Relaxed structures: Pmc21 AlGaN2(010) [wurtzite (10-10)] on F-43m SiC(111)B

2 cells of AlGaN2(010) on 4 of SiC(111)B, with [10-1] along [10-1]; the film is strained by +4.7% and −2.1% in the plane and −0.3% along its normal. The learned potential PET-MAD placed the film on the substrate, for up to three pairs of terminations. DFT then relaxed up to 6 Å on each side of the interface, with the rest of the substrate held and the rest of the film rigid, and the same atoms of each slab alone.

The interface (16 Al, 36 C, 16 Ga, 32 N and 36 Si atoms), relaxed in r2SCAN+rVV10:
136
Lattice="6.1523 0 0 -3.0762 5.3281 0 0 0 56" pbc="T T F"
Si 0.001 0.042 6.744
Si -1.5 2.639 6.743
Si 1.499 2.637 6.742
C 1.515 0.898 7.026
C 4.641 0.9 7.029
C 0.001 3.517 7.028
C 3.075 3.548 6.985
Si 1.546 0.883 8.908
Si 4.609 0.883 8.909
Si 0 3.559 8.908
Si 3.076 3.551 8.994
C 3.077 1.772 9.544
C -1.536 4.441 9.544
C 1.535 4.441 9.545
C 0.001 1.776 9.564
Si 0 1.776 11.443
Si 3.076 1.776 11.443
Si -1.538 4.44 11.443
Si 1.538 4.44 11.443
C 0 0 12.071
C 3.076 0 12.071
C -1.538 2.664 12.071
C 1.538 2.664 12.071
Si 0 0 13.954
Si 3.076 0 13.954
Si -1.538 2.664 13.954
Si 1.538 2.664 13.954
C 1.538 0.888 14.582
C 4.614 0.888 14.582
C 0 3.552 14.582
C 3.076 3.552 14.582
Si 1.538 0.888 16.466
Si 4.614 0.888 16.466
Si 0 3.552 16.466
Si 3.076 3.552 16.466
C 0 1.776 17.094
C 3.076 1.776 17.094
C -1.538 4.44 17.094
C 1.538 4.44 17.094
Si 0 1.776 18.978
Si 3.076 1.776 18.978
Si -1.538 4.44 18.978
Si 1.538 4.44 18.978
C 0 0 19.606
C 3.076 0 19.606
C -1.538 2.664 19.606
C 1.538 2.664 19.606
Si 0 0 21.489
Si 3.076 0 21.489
Si -1.538 2.664 21.489
Si 1.538 2.664 21.489
C 1.538 0.888 22.117
C 4.614 0.888 22.117
C 0 3.552 22.117
C 3.076 3.552 22.117
Si 1.532 0.891 24.031
Si 4.63 0.907 23.99
Si -0.009 3.529 23.99
Si 3.084 3.548 23.997
C 1.519 4.451 24.521
C 3.096 1.767 24.629
C -1.52 4.427 24.63
C -0.008 1.781 24.738
Si 1.461 4.485 26.332
Si 3.077 1.738 26.509
Si -1.505 4.458 26.51
Si 0.012 1.769 26.756
C 1.609 2.747 27.059
C 3.04 5.226 27.059
C 0.013 5.32 27.189
C 4.501 2.729 27.335
Si 2.769 3.73 28.149
Ga 0.268 5.174 29.303
Ga -1.099 2.411 29.536
N 0.511 1.482 29.676
N 2.156 4.085 29.674
N 3.565 1.458 30.374
N -1.018 4.176 30.375
Al 1.854 2.4 30.473
Al -2.688 5.188 30.473
N 5.896 0.137 32.214
Al 4.221 1.101 32.166
N 1.292 2.82 32.214
Al -0.381 3.787 32.167
N 4.435 2.768 33.047
N 2.884 0.112 33.065
Ga 1.142 1.118 33.12
Ga 2.697 3.772 33.119
N 0.585 1.442 34.943
Ga -1.159 2.446 34.916
N 2.123 4.106 34.943
Ga 0.379 5.11 34.916
Al 1.919 2.447 35.822
Al -2.695 5.111 35.822
N 3.598 1.47 35.863
N -1.016 4.135 35.863
N 5.905 0.14 37.571
Al 4.226 1.116 37.613
N 1.291 2.804 37.571
Al -0.389 3.78 37.613
N 2.892 0.112 38.492
Ga 1.147 1.115 38.52
N 4.43 2.776 38.492
Ga 2.686 3.779 38.52
Ga -1.159 2.446 40.336
Ga 0.379 5.11 40.336
N 0.585 1.442 40.362
N 2.123 4.106 40.362
Al 1.919 2.447 41.242
Al -2.695 5.111 41.242
N 3.598 1.47 41.283
N -1.016 4.135 41.283
N 5.905 0.14 42.991
Al 4.226 1.116 43.033
N 1.291 2.804 42.991
Al -0.389 3.78 43.033
N 2.892 0.112 43.912
Ga 1.147 1.115 43.94
N 4.43 2.776 43.912
Ga 2.686 3.779 43.94
N 0.574 1.444 45.783
Ga -1.175 2.457 45.764
N 2.112 4.108 45.783
Ga 0.363 5.121 45.764
Al 1.928 2.439 46.613
Al -2.686 5.103 46.613
N 3.598 1.478 46.695
N -1.017 4.142 46.695
N 5.892 0.152 48.433
N 1.278 2.816 48.433
Al 4.206 1.126 48.527
Al -0.408 3.79 48.527
Ga 1.313 1.018 49.068
Ga 2.851 3.682 49.068
N 2.874 0.119 49.274
N 4.412 2.783 49.274

The strained slab of Pmc21 AlGaN2(010) [wurtzite (10-10)] alone (16 Al, 16 Ga and 32 N atoms), relaxed in r2SCAN+rVV10:
64
Lattice="6.1523 0 0 -3.0762 5.3281 0 0 0 33.6" pbc="T T F"
N 0.557 1.456 6.949
N 2.095 4.12 6.949
Ga -1.003 2.357 7.147
Ga 0.535 5.021 7.147
Al 1.892 2.462 7.692
Al -2.723 5.126 7.692
N 3.58 1.486 7.79
N -1.034 4.15 7.79
N 5.907 0.144 9.534
N 1.292 2.808 9.534
Al 4.235 1.108 9.605
Al -0.379 3.772 9.605
N 2.887 0.11 10.445
N 4.425 2.774 10.445
Ga 1.137 1.122 10.461
Ga 2.675 3.786 10.461
N 0.587 1.442 12.315
Ga -1.157 2.445 12.288
N 2.125 4.106 12.315
Ga 0.381 5.109 12.288
N 3.6 1.47 13.235
Al 1.921 2.446 13.194
N -1.014 4.134 13.235
Al -2.693 5.11 13.194
N 5.907 0.139 14.943
N 1.293 2.803 14.943
Al 4.227 1.115 14.986
Al -0.387 3.779 14.986
N 2.893 0.111 15.865
Ga 1.149 1.115 15.892
N 4.432 2.775 15.865
Ga 2.687 3.779 15.892
N 0.587 1.442 17.735
Ga -1.157 2.445 17.708
N 2.125 4.106 17.735
Ga 0.381 5.109 17.708
Al 1.921 2.446 18.614
Al -2.693 5.11 18.614
N 3.6 1.47 18.655
N -1.014 4.134 18.655
N 5.907 0.139 20.363
Al 4.227 1.115 20.405
N 1.293 2.803 20.363
Al -0.387 3.779 20.405
N 2.893 0.111 21.285
Ga 1.149 1.115 21.312
N 4.432 2.775 21.285
Ga 2.687 3.779 21.312
Ga -1.173 2.457 23.137
Ga 0.365 5.121 23.137
N 0.576 1.444 23.156
N 2.114 4.108 23.156
Al 1.93 2.439 23.985
Al -2.684 5.103 23.985
N 3.599 1.477 24.067
N -1.015 4.141 24.067
N 5.894 0.152 25.805
N 1.279 2.816 25.805
Al 4.208 1.126 25.899
Al -0.406 3.79 25.899
Ga 1.315 1.017 26.44
Ga 2.853 3.682 26.44
N 2.876 0.119 26.647
N 4.414 2.783 26.647
